Relaxed structures from a DFT study of the aqueous cleavage of the Si-O bond of Si(OH)3-OHf(OH)3 (a cluster model of a silicate of Hf) by OH⁻; 3 further explicit waters

They can include metastable forms and fragments. Learned potentials proposed many of the starting structures.

The reactants' complex (13 H, 1 Hf, 11 O and 1 Si atoms, charge -1, singlet), relaxed in B3LYP-D4 in a continuum of water:
26
pbc="F F F"
O -3.08 0.026 -1.136
Hf -1.162 0.502 -0.551
O -1.213 2.345 -1.444
O -1.707 1.149 1.327
O 0.837 0.584 0.044
Si 1.891 -0.201 0.967
O 1.313 -1.705 1.306
O 2.225 0.631 2.347
O 3.355 -0.47 0.243
O -0.352 -0.096 -2.663
O -0.901 -1.605 -0.169
O -0.016 1.873 3.255
O 0.589 -2.551 -2.153
H -3.483 -0.843 -1.015
H -1.107 2.535 -2.384
H -2.642 1.257 1.547
H 0.438 -1.848 0.848
H 1.448 1.115 2.731
H 3.94 0.293 0.134
H 0.12 -0.973 -2.648
H -1.704 -2.137 -0.077
H 0.056 -2.326 -1.336
H 0.068 2.837 3.215
H 0.254 0.54 -3.073
H -0.679 1.64 2.541
H 1.512 -2.571 -1.856

The products' complex (13 H, 1 Hf, 11 O and 1 Si atoms, charge -1, singlet), relaxed in B3LYP-D4 in a continuum of water:
26
pbc="F F F"
O -0.03 2.137 0.82
Hf 0.093 0.205 1.532
O 1.359 0.632 3.083
O -1.301 -0.459 0.022
O -1.486 0.13 2.858
Si 0.213 1.286 -2.657
O 1.68 0.698 -2.23
O -0.145 2.628 -1.786
O 0.226 1.674 -4.251
O 1.616 -0.32 0.192
O 0.373 -2.078 2.045
O -0.955 0.151 -2.516
O -0.736 -3.064 -0.198
H 0.436 2.841 1.293
H 1.109 0.725 4.011
H -2.239 -0.373 0.242
H 1.718 0.301 -1.302
H -0.105 2.508 -0.79
H 0.875 2.323 -4.56
H -2.32 -0.321 2.669
H 0.036 -2.624 1.283
H -0.13 -2.365 2.823
H -1.003 -2.102 -0.25
H 1.959 -1.223 0.152
H -1.14 -0.118 -1.562
H -0.104 -3.192 -0.922

An intermediate (13 H, 1 Hf, 11 O and 1 Si atoms, charge -1, singlet), relaxed in B3LYP-D4 in a continuum of water:
26
pbc="F F F"
O 1.324 -1.944 -2.043
Hf 1.633 -0.824 -0.359
O 2.605 -2.292 0.654
O 1.427 0.523 1.28
O 0.073 0.516 -1.221
Si -1.526 1.322 -0.713
O -0.788 1.912 0.659
O -1.487 2.045 -2.237
O -3.04 2.116 -0.353
O 3.268 0.191 -0.995
O -0.294 -1.749 0.547
O -2.168 -0.255 -0.598
O 0.046 -0.838 3.109
H 0.726 -1.754 -2.777
H 2.175 -3.054 1.066
H 2.202 1.049 1.526
H 0.083 1.496 0.887
H -2.252 2.619 -2.386
H -3.233 2.163 0.593
H 0.089 0.436 -2.186
H -0.335 -1.573 1.52
H -0.686 -0.294 3.437
H -1.092 -1.295 0.156
H 3.739 -0.03 -1.81
H -3.093 -0.263 -0.31
H 0.603 -0.223 2.555

An intermediate (13 H, 1 Hf, 11 O and 1 Si atoms, charge -1, singlet), relaxed in B3LYP-D4 in a continuum of water:
26
pbc="F F F"
O -1.907 1.528 -0.031
Hf -0.759 0.695 -1.607
O 0.561 -0.263 -2.863
O -1.233 2.103 -2.984
O -0.117 -0.972 -0.037
Si 1.127 -1.341 1.088
O 1.076 -3.035 0.774
O 0.705 -1.548 2.691
O 2.694 -1.175 0.531
O -2.262 -0.674 -1.967
O 0.816 1.759 -0.616
O 1.142 0.496 1.499
O -1.146 1.373 2.482
H -2.856 1.342 -0.052
H 1.094 -1.035 -2.631
H -1.102 1.978 -3.934
H 1.495 -3.307 -0.054
H 0.597 -2.478 2.934
H 3.076 -0.289 0.592
H -0.517 -1.787 -0.379
H 1.636 1.846 -1.123
H -1.097 2.269 2.847
H 0.337 0.798 2.017
H -2.971 -0.852 -1.335
H 1.093 1.086 0.624
H -1.484 1.484 1.536
